Relaxed structures: Fm-3m TiN(100) on Fm-3m TiC(100)

5 cells of TiN(100) on 5 of TiC(100), with [03-1] along [01-3]; the film is strained by +2.2% and +2.2% in the plane and −0.7% along its normal. The learned potential PET-MAD placed the film on the substrate, for up to three pairs of terminations. DFT then relaxed up to 6 Å on each side of the interface, with the rest of the substrate held and the rest of the film rigid, and the same atoms of each slab alone.

The interface (30 C, 30 N and 60 Ti atoms), relaxed in r2SCAN+rVV10:
120
Lattice="3.0589 6.1178 0 -6.1178 3.0589 0 0 0 38.4" pbc="T T F"
C -0.001 0 7.28
C -3.06 3.059 7.28
C -0.001 3.059 7.28
C -3.06 6.118 7.28
C -0.001 6.118 7.28
Ti -1.531 1.53 7.381
Ti -4.59 4.589 7.381
Ti -1.531 4.589 7.381
Ti 1.528 4.589 7.381
Ti -1.531 7.648 7.381
Ti -0.001 0.002 9.47
C -1.531 1.529 9.454
Ti -3.06 3.061 9.47
Ti -0.001 3.061 9.47
C -4.59 4.588 9.454
C -1.531 4.588 9.454
C 1.528 4.588 9.454
Ti -3.06 6.12 9.47
Ti -0.001 6.12 9.47
C -1.531 7.647 9.454
Ti -1.531 1.532 11.615
C -3.059 3.058 11.607
C 0 3.058 11.607
Ti -4.589 4.591 11.615
Ti -1.531 4.591 11.615
Ti 1.528 4.591 11.615
C -3.059 6.117 11.607
C 0 6.117 11.607
C 3.059 6.117 11.607
Ti -1.53 7.65 11.615
Ti -0.002 0.001 13.761
C -1.536 1.529 13.787
Ti -3.058 3.057 13.757
Ti 0.001 3.062 13.757
C -4.59 4.593 13.787
C -1.531 4.589 13.786
C 1.529 4.584 13.787
Ti -3.063 6.116 13.757
Ti -0.004 6.121 13.757
C -1.526 7.648 13.787
Ti -1.518 1.513 15.902
C -3.06 3.066 15.947
C -0.009 3.06 15.947
Ti -4.608 4.575 15.902
Ti -1.532 4.588 15.89
Ti 1.544 4.602 15.902
C -3.054 6.117 15.947
C -0.003 6.111 15.947
Ti -1.545 7.665 15.903
C 3.057 6.118 15.95
Ti -3.04 3.033 17.978
Ti 0.023 3.081 17.977
Ti -3.086 6.095 17.976
Ti -0.025 6.142 17.976
C -1.556 1.48 18.139
C -4.641 4.612 18.138
C 1.576 4.563 18.14
Ti 3.055 6.117 18.122
C -1.508 7.696 18.139
C -1.534 4.588 18.259
Ti -1.54 4.584 20.434
N 3.045 6.112 20.574
Ti 0.396 2.059 20.664
N -1.896 2.466 20.683
Ti -4.066 2.639 20.662
N 0.571 4.231 20.681
N -3.661 4.934 20.684
Ti 0.979 6.523 20.665
N -1.193 6.698 20.682
Ti -3.489 7.105 20.662
N 0.296 2.132 22.702
Ti -1.87 2.495 22.709
N -3.995 2.742 22.702
Ti 0.543 4.256 22.709
N -1.544 4.582 22.693
Ti -3.632 4.907 22.708
Ti 3.045 6.112 22.722
N 0.906 6.422 22.703
Ti -1.22 6.67 22.709
N -3.385 7.033 22.702
Ti 0.298 2.124 24.799
N -1.849 2.443 24.828
Ti -4.003 2.738 24.799
N 0.596 4.278 24.828
Ti -1.544 4.582 24.829
N -3.684 4.886 24.828
N 3.044 6.111 24.822
Ti 0.914 6.425 24.799
N -1.24 6.721 24.828
Ti -3.387 7.04 24.799
N 0.293 2.135 26.897
Ti -1.851 2.441 26.922
N -3.99 2.747 26.897
Ti 0.596 4.277 26.922
N -1.542 4.582 26.897
Ti -3.687 4.888 26.922
Ti 3.043 6.112 26.922
N 0.905 6.418 26.897
Ti -1.24 6.724 26.922
N -3.378 7.029 26.897
Ti 0.291 2.133 28.989
N -1.849 2.439 29.009
Ti -3.991 2.745 28.989
N 0.598 4.275 29.009
Ti -1.544 4.58 28.989
N -3.684 4.887 29.009
N 3.045 6.11 29.009
Ti 0.903 6.416 28.989
N -1.237 6.722 29.009
Ti -3.379 7.028 28.989
Ti -1.848 2.438 30.969
Ti 0.599 4.274 30.969
Ti -3.683 4.885 30.969
Ti 3.046 6.109 30.969
Ti -1.236 6.721 30.969
N 0.294 2.135 31.129
N -3.988 2.747 31.129
N -1.541 4.582 31.129
N 0.906 6.418 31.129
N -3.376 7.029 31.129

The strained slab of Fm-3m TiN(100) alone (30 N and 30 Ti atoms), relaxed in r2SCAN+rVV10:
60
Lattice="3.0589 6.1178 0 -6.1178 3.0589 0 0 0 24" pbc="T T F"
N -1.851 2.441 6.741
N 0.596 4.276 6.741
N -3.687 4.888 6.741
N 3.043 6.111 6.741
N -1.239 6.723 6.741
Ti 0.29 2.134 6.893
Ti -3.993 2.746 6.893
Ti -1.546 4.581 6.893
Ti 0.901 6.417 6.893
Ti -3.381 7.028 6.893
N 0.29 2.135 8.849
N -3.993 2.746 8.849
N -1.545 4.582 8.848
N 0.901 6.418 8.849
N -3.381 7.029 8.848
Ti -1.851 2.442 8.89
Ti 0.596 4.277 8.89
Ti -3.686 4.888 8.89
Ti 3.043 6.111 8.89
Ti -1.24 6.723 8.889
Ti 0.29 2.135 10.939
Ti -3.993 2.747 10.939
Ti -1.545 4.582 10.938
Ti 0.901 6.417 10.939
Ti -3.381 7.03 10.938
N -1.852 2.441 10.978
N 0.596 4.276 10.978
N -3.687 4.889 10.978
N 3.043 6.112 10.978
N -1.24 6.724 10.978
N 0.292 2.136 13.036
N -3.991 2.747 13.036
N -1.544 4.583 13.036
N 0.903 6.418 13.036
N -3.379 7.03 13.036
Ti -1.853 2.442 13.061
Ti 0.595 4.277 13.061
Ti -3.688 4.889 13.061
Ti 3.042 6.112 13.061
Ti -1.241 6.724 13.061
Ti 0.29 2.134 15.129
N -1.85 2.44 15.149
Ti -3.993 2.746 15.129
N 0.597 4.275 15.149
Ti -1.545 4.581 15.129
N -3.686 4.887 15.149
N 3.044 6.111 15.149
Ti 0.902 6.416 15.129
N -1.238 6.722 15.149
Ti -3.381 7.028 15.129
Ti -1.849 2.439 17.108
Ti 0.598 4.274 17.108
Ti -3.685 4.886 17.108
Ti 3.045 6.109 17.108
Ti -1.238 6.721 17.108
N 0.293 2.136 17.269
N -3.99 2.747 17.269
N -1.542 4.583 17.269
N 0.905 6.418 17.269
N -3.378 7.03 17.269
